Relaxed point defects in NbO3BeLi (P3m1)

Each is one defect in a periodic cell, named by the atoms that it adds and removes. Nearby atoms may have rearranged, and its site needn't be the most stable one. Unless it was free, the lattice is the bulk crystal's, which may come from another functional.

O in place of one Nb atom (Be16Li16Nb15O49, charge -2, atomic moments summing to 0.9 μB), loosely relaxed in r2SCAN:
96
Lattice="0 -9.8591 0 -5.6922 -4.9296 -7.4879 5.6922 -4.9296 -7.4879" pbc="T T T"
Nb 0.014 -13.196 -14.955
O 0.012 -14.833 -13.625
O 0.131 -10.164 -13.551
Be 1.416 -17.253 -12.069
Be -1.436 -17.211 -12.027
Be 0.013 -14.784 -11.999
Be -1.413 -12.309 -12.019
Be 1.44 -12.332 -12.02
Be 0.031 -9.891 -12.039
O 1.429 -15.603 -11.469
O 0.012 -13.13 -11.481
O -0.001 -8.213 -11.514
O -1.41 -15.555 -11.411
O -1.425 -10.686 -11.443
O 1.465 -10.69 -11.423
Li -2.855 -16.421 -10.08
Li 0.022 -16.398 -10.09
Li 2.887 -16.374 -10.082
Li -1.415 -13.97 -10.086
Li 1.51 -13.949 -10.076
Li -2.847 -11.516 -10.079
Li 0.003 -11.498 -10.086
Li 2.754 -11.43 -10.123
Li -1.41 -9.027 -10.115
Li 1.427 -8.991 -10.099
O 4.057 -11.992 -8.992
O 2.839 -14.789 -8.879
O -2.829 -14.783 -8.833
O 0.016 -14.778 -8.832
O -4.199 -12.292 -8.83
O -1.416 -12.33 -8.829
O 1.399 -12.296 -8.822
O -2.832 -9.875 -8.819
O -0.009 -9.839 -8.84
O 2.795 -9.763 -8.806
O -4.214 -7.492 -8.816
O -1.408 -7.387 -8.839
O 1.424 -7.363 -8.834
O 4.287 -7.425 -8.822
O 4.727 -13.693 -7.626
Nb -2.886 -13.133 -7.478
Nb 0.005 -13.139 -7.475
Nb 2.925 -13.063 -7.493
Nb -4.25 -10.756 -7.467
Nb -1.416 -10.686 -7.466
Nb 4.213 -10.675 -7.477
Nb 1.399 -10.647 -7.463
Nb -2.813 -8.24 -7.465
Nb 0.003 -8.191 -7.464
Nb 2.849 -8.159 -7.463
Nb -4.27 -5.796 -7.486
Nb -1.414 -5.738 -7.467
Nb 1.472 -5.714 -7.476
Nb 4.395 -5.717 -7.496
O -4.218 -12.307 -6.172
O -1.423 -12.341 -6.152
O 1.409 -12.312 -6.158
O 2.817 -9.781 -6.15
O -4.229 -7.459 -6.156
O 4.288 -7.405 -6.152
O -2.852 -4.92 -6.15
O 4.057 -12.061 -6.052
O -2.838 -9.876 -6.145
O -0.009 -9.839 -6.121
O -1.408 -7.383 -6.124
O 1.427 -7.357 -6.128
O 0.025 -4.915 -6.144
O 2.884 -4.906 -6.136
Be -1.433 -12.33 -4.528
Be 1.45 -12.32 -4.54
Be -2.817 -9.851 -4.499
Be -0.01 -9.867 -4.476
Be 2.847 -9.842 -4.516
Be -1.429 -7.401 -4.477
Be 1.424 -7.384 -4.494
Be -2.834 -4.923 -4.53
Be 0.005 -4.933 -4.518
Be 2.862 -4.924 -4.535
O -1.421 -10.718 -4.014
O 1.452 -10.694 -4.016
O -2.857 -8.213 -4.011
O 2.853 -8.2 -3.982
O -1.415 -5.724 -4.014
O 1.428 -5.743 -3.978
O -2.842 -3.293 -3.986
O 0.006 -3.291 -3.984
O 2.842 -3.291 -3.955
O 0.006 -8.214 -3.94
Li -1.433 -4.141 -2.586
Li 1.451 -4.147 -2.598
Li 0.011 -1.763 -2.644
Li 1.4 -9.042 -2.491
Li -0.015 -6.603 -2.487
Li -1.127 -8.866 -2.143
O 0.186 -10.203 -1.511
O 0.023 -4.963 -1.337

Be in place of one Nb atom (Be32Li31Nb30O93, charge +3), relaxed in r2SCAN:
186
Lattice="-8.5382 4.9296 -7.4879 -1.423 12.3239 0 9.9613 -2.4648 -7.4879" pbc="T T T"
O 1.427 2.512 -13.611
O 0.052 4.892 -13.612
O 1.424 7.306 -13.645
O 0.01 9.828 -13.617
O -1.411 12.323 -13.628
O 1.421 12.32 -13.629
Be 1.425 4.098 -13.299
Be 1.423 2.288 -11.961
Be 4.269 2.455 -11.998
Be -0.144 5.004 -11.961
Be 2.99 5.005 -11.96
Be -1.446 7.406 -11.978
Be 1.425 7.384 -11.994
Be 0 9.834 -11.986
Be 2.851 9.841 -11.989
Be -2.855 9.85 -11.989
Be -1.432 12.283 -11.978
Be 1.43 12.278 -11.979
Be -2.848 14.781 -11.996
O 1.425 4.099 -11.624
O 2.839 1.61 -11.455
O -1.437 4.117 -11.454
O 4.283 4.116 -11.453
O -2.852 6.571 -11.459
O -0.019 6.568 -11.455
O 2.869 6.569 -11.454
O -1.426 9.023 -11.459
O 1.426 9.003 -11.471
O 4.277 9.031 -11.452
O -2.84 11.492 -11.461
O 0.003 11.477 -11.464
O 2.84 11.483 -11.46
O -1.414 13.937 -11.455
O -4.247 13.974 -11.47
Li 4.258 0.813 -10.074
Li -2.859 3.282 -10.069
Li 2.87 3.266 -10.052
Li 5.688 3.285 -10.08
Li -4.292 5.754 -10.091
Li -2.846 8.227 -10.073
Li -0.002 8.213 -10.059
Li 2.855 8.218 -10.065
Li 5.714 8.231 -10.09
Li -4.259 10.686 -10.083
Li -1.423 10.664 -10.06
Li 1.425 10.663 -10.06
Li 4.278 10.676 -10.095
Li -5.693 13.138 -10.081
Li -2.851 13.135 -10.064
Li -0.038 3.263 -10.048
Li -1.464 5.767 -10.031
Li 1.42 5.786 -10.047
Li 4.308 5.773 -10.036
Li -0.006 13.097 -10.026
O 5.693 -0.009 -8.794
O -1.434 2.465 -8.822
O 1.42 2.465 -8.833
O 4.27 2.46 -8.822
O 7.121 2.458 -8.792
O -2.872 4.928 -8.813
O -0.003 4.926 -8.832
O 2.846 4.93 -8.833
O 5.701 4.926 -8.811
O -5.761 4.96 -8.794
O -7.049 7.427 -8.782
O -4.269 7.386 -8.791
O -1.428 7.391 -8.813
O 1.431 7.395 -8.824
O 4.289 7.408 -8.815
O 7.121 7.385 -8.789
O -5.692 9.856 -8.79
O -2.845 9.856 -8.812
O 0.008 9.854 -8.816
O 2.87 9.857 -8.814
O 5.764 9.89 -8.796
O -7.122 12.301 -8.808
O -4.272 12.321 -8.812
O -1.424 12.319 -8.817
O 1.427 12.317 -8.815
O -5.707 14.796 -8.813
Nb 7.123 -0.773 -7.47
Nb -0.004 1.644 -7.458
Nb 2.836 1.643 -7.458
Nb 5.673 1.645 -7.452
Nb 8.495 1.6 -7.47
Nb -4.301 4.119 -7.458
Nb -1.429 4.107 -7.459
Nb 1.419 4.107 -7.463
Nb 4.261 4.107 -7.461
Nb 7.116 4.103 -7.453
Nb 8.543 6.538 -7.451
Nb -5.697 6.624 -7.468
Nb -2.838 6.562 -7.45
Nb 0.005 6.569 -7.458
Nb 2.852 6.574 -7.462
Nb 5.686 6.565 -7.453
Nb -7.065 8.997 -7.469
Nb -1.413 9.035 -7.453
Nb 1.433 9.034 -7.456
Nb 7.172 9.006 -7.469
Nb 4.303 9.051 -7.457
Nb -8.534 11.453 -7.456
Nb -5.688 11.507 -7.451
Nb -2.839 11.505 -7.453
Nb 0 11.499 -7.452
Nb 2.837 11.492 -7.452
Nb -7.105 13.95 -7.454
Nb -4.272 13.97 -7.456
Nb -8.586 16.398 -7.47
Nb -4.249 9.042 -7.448
O -5.762 4.961 -6.157
O 5.765 9.891 -6.156
O 5.705 -0.007 -6.139
O 7.124 2.446 -6.141
O -1.429 2.467 -6.128
O 1.418 2.466 -6.13
O 4.263 2.466 -6.13
O -2.866 4.924 -6.133
O -0.004 4.925 -6.131
O 2.847 4.931 -6.136
O 5.693 4.923 -6.133
O -7.164 7.359 -6.123
O -4.28 7.387 -6.135
O -1.42 7.389 -6.128
O 1.432 7.391 -6.13
O 4.281 7.404 -6.134
O -5.696 9.846 -6.136
O -2.838 9.858 -6.124
O 0.009 9.853 -6.128
O 2.869 9.855 -6.131
O -7.122 12.301 -6.132
O -4.268 12.326 -6.127
O -1.423 12.327 -6.125
O 1.423 12.324 -6.127
O -5.705 14.797 -6.134
Be 2.823 0.01 -4.496
Be 5.658 0.002 -4.491
Be -1.426 2.467 -4.498
Be 1.42 2.467 -4.499
Be 4.254 2.468 -4.502
Be -2.846 4.924 -4.507
Be 0.003 4.913 -4.501
Be 2.846 4.928 -4.509
Be -4.235 7.397 -4.491
Be -1.408 7.392 -4.503
Be 1.432 7.392 -4.507
Be 4.271 7.392 -4.506
Be -5.665 9.877 -4.489
Be -2.829 9.864 -4.499
Be 0.007 9.859 -4.504
Be 2.849 9.858 -4.505
Be -4.247 12.335 -4.495
Be -1.421 12.325 -4.496
Be -5.692 14.783 -4.507
O 4.267 -0.818 -3.964
O 2.846 1.648 -3.964
O -4.294 4.112 -3.979
O -1.438 4.11 -3.966
O 1.428 4.11 -3.966
O 4.27 4.107 -3.963
O -2.846 6.572 -3.966
O 0.005 6.568 -3.959
O 2.856 6.575 -3.966
O -4.26 9.036 -3.967
O -1.415 9.033 -3.957
O 1.435 9.037 -3.962
O -2.842 11.498 -3.961
O 0 11.497 -3.962
O -4.281 13.973 -3.966
O -0.004 1.646 -3.947
Li -2.831 3.269 -2.607
Li 2.832 3.282 -2.61
Li -1.414 5.733 -2.616
Li 1.425 5.74 -2.617
Li -2.825 8.201 -2.596
Li 0.009 8.192 -2.604
Li -1.411 10.691 -2.61
Li 1.423 10.68 -2.614
Li 1.348 0.863 -2.515
Li 0.002 3.194 -2.517
Li -2.762 13.186 -2.511
O -1.485 2.494 -1.296
O 0.002 4.846 -1.305
O -1.412 7.366 -1.322
O 0.005 9.846 -1.302
O -1.419 12.239 -1.295

One Li vacancy (Be31Li30Nb31O93, charge -1), relaxed in r2SCAN:
185
Lattice="-8.5382 4.9296 -7.4879 -1.423 12.3239 0 9.9613 -2.4648 -7.4879" pbc="T T T"
O 1.428 2.463 -13.623
O -0.004 4.93 -13.632
O 1.426 7.388 -13.62
O 0.001 9.855 -13.623
O -1.42 12.321 -13.619
O 1.423 12.31 -13.634
Be 1.472 2.489 -11.969
Be 4.222 2.489 -11.969
Be 0.012 4.922 -12.007
Be 2.848 4.872 -11.969
Be -1.415 7.391 -11.997
Be 1.428 7.376 -11.991
Be -2.842 9.86 -11.999
Be 0.003 9.857 -11.998
Be 2.845 9.853 -11.995
Be -1.407 12.331 -11.991
Be 1.423 12.329 -12.008
Be -2.827 14.793 -11.989
O 2.847 1.601 -11.505
O -1.428 4.108 -11.462
O 1.392 4.124 -11.504
O 4.304 4.124 -11.505
O -2.847 6.571 -11.46
O -0.003 6.574 -11.464
O 2.848 6.564 -11.452
O -1.424 9.035 -11.461
O 1.424 9.031 -11.46
O 4.269 9.031 -11.459
O -2.844 11.501 -11.456
O 0 11.491 -11.465
O 2.847 11.49 -11.465
O -4.267 13.967 -11.455
O -1.417 13.966 -11.45
Li 4.216 0.904 -10.076
Li -2.825 3.283 -10.075
Li 0.102 3.288 -10.076
Li 5.591 3.287 -10.077
Li -4.263 5.746 -10.079
Li -1.401 5.738 -10.083
Li 1.472 5.664 -10.077
Li 4.221 5.663 -10.077
Li -2.838 8.214 -10.082
Li 0.014 8.203 -10.079
Li 2.847 8.197 -10.074
Li 5.679 8.2 -10.076
Li -4.263 10.682 -10.079
Li -1.411 10.693 -10.079
Li 1.425 10.695 -10.083
Li 4.257 10.69 -10.077
Li -5.686 13.144 -10.077
Li -2.824 13.155 -10.072
Li 0.053 13.228 -10.077
O 5.693 -0.002 -8.827
O 1.393 2.447 -8.788
O 4.296 2.448 -8.79
O -1.425 2.46 -8.821
O 7.116 2.462 -8.827
O -5.691 4.926 -8.832
O -2.845 4.925 -8.831
O 0.002 4.926 -8.831
O 5.69 4.928 -8.832
O 2.847 4.962 -8.788
O -4.267 7.392 -8.835
O -1.419 7.392 -8.834
O 1.426 7.395 -8.825
O 4.27 7.395 -8.823
O 7.114 7.392 -8.831
O -5.692 9.855 -8.832
O -2.844 9.858 -8.834
O 0.002 9.859 -8.833
O 2.848 9.858 -8.829
O 5.694 9.854 -8.831
O -7.114 12.318 -8.832
O -4.27 12.321 -8.828
O -1.425 12.322 -8.824
O 1.422 12.324 -8.832
O -5.691 14.786 -8.83
Nb 7.116 -0.826 -7.467
Nb -0.006 1.638 -7.451
Nb 2.845 1.647 -7.472
Nb 5.696 1.638 -7.456
Nb 8.54 1.64 -7.469
Nb -4.27 4.105 -7.463
Nb -1.422 4.104 -7.463
Nb 1.428 4.104 -7.471
Nb 4.264 4.104 -7.472
Nb 7.113 4.104 -7.467
Nb -8.536 6.568 -7.466
Nb -5.69 6.569 -7.467
Nb -2.843 6.57 -7.47
Nb 0.003 6.571 -7.466
Nb 2.847 6.578 -7.452
Nb 5.691 6.57 -7.464
Nb 8.536 6.567 -7.47
Nb -7.114 9.031 -7.464
Nb -4.267 9.035 -7.47
Nb -1.421 9.036 -7.469
Nb 1.424 9.04 -7.465
Nb 4.271 9.038 -7.462
Nb 7.117 9.035 -7.463
Nb -8.538 11.497 -7.467
Nb -5.693 11.497 -7.465
Nb -2.847 11.498 -7.464
Nb 0 11.502 -7.466
Nb 2.846 11.503 -7.466
Nb -7.115 13.961 -7.468
Nb -4.272 13.963 -7.461
Nb -8.538 16.427 -7.466
O 5.694 -0.008 -6.129
O -1.431 2.464 -6.125
O 1.423 2.464 -6.13
O 4.269 2.464 -6.132
O 7.123 2.464 -6.131
O -5.695 4.929 -6.135
O -2.848 4.93 -6.132
O 0.002 4.927 -6.132
O 2.847 4.928 -6.13
O 5.691 4.927 -6.133
O -7.112 7.387 -6.136
O -4.259 7.397 -6.147
O -1.422 7.393 -6.135
O 1.419 7.399 -6.127
O 4.276 7.398 -6.125
O -5.69 9.852 -6.133
O -2.845 9.854 -6.134
O 0 9.859 -6.131
O 2.847 9.861 -6.129
O 5.698 9.857 -6.129
O -7.115 12.317 -6.134
O -4.272 12.318 -6.13
O -1.425 12.314 -6.127
O 1.423 12.325 -6.133
O -5.697 14.786 -6.13
Be 2.847 -0.001 -4.512
Be 5.698 -0.005 -4.508
Be -1.433 2.465 -4.503
Be 1.422 2.464 -4.51
Be 4.271 2.463 -4.511
Be -2.863 4.933 -4.503
Be -0.004 4.928 -4.51
Be 2.848 4.928 -4.51
Be -4.278 7.386 -4.521
Be -1.427 7.39 -4.511
Be 1.423 7.394 -4.508
Be 4.278 7.398 -4.505
Be -5.695 9.839 -4.503
Be -2.851 9.854 -4.51
Be -0.001 9.857 -4.51
Be 2.851 9.859 -4.507
Be -4.276 12.319 -4.505
Be -1.426 12.32 -4.507
Be -5.708 14.794 -4.501
O 4.267 -0.823 -3.97
O -0.001 1.64 -3.969
O 2.846 1.641 -3.97
O -4.274 4.107 -3.964
O -1.424 4.107 -3.968
O 1.423 4.106 -3.97
O 4.269 4.107 -3.97
O -2.838 6.574 -3.978
O 0.002 6.571 -3.971
O 2.847 6.572 -3.969
O -4.262 9.039 -3.978
O -1.421 9.036 -3.973
O 1.424 9.037 -3.969
O -2.847 11.5 -3.97
O 0 11.5 -3.97
O -4.273 13.963 -3.967
Li 1.422 0.818 -2.589
Li -2.869 3.294 -2.586
Li -0.005 3.284 -2.589
Li 2.848 3.283 -2.59
Li -1.443 5.747 -2.592
Li 1.421 5.747 -2.59
Li -2.867 8.203 -2.595
Li -0.006 8.211 -2.591
Li -1.429 10.674 -2.589
Li 1.426 10.678 -2.589
Li -2.854 13.142 -2.587
O -1.422 2.461 -1.344
O 1.426 2.461 -1.345
O 0.004 4.926 -1.345
O -1.423 7.39 -1.346
O 0.001 9.854 -1.346
O -1.422 12.319 -1.344
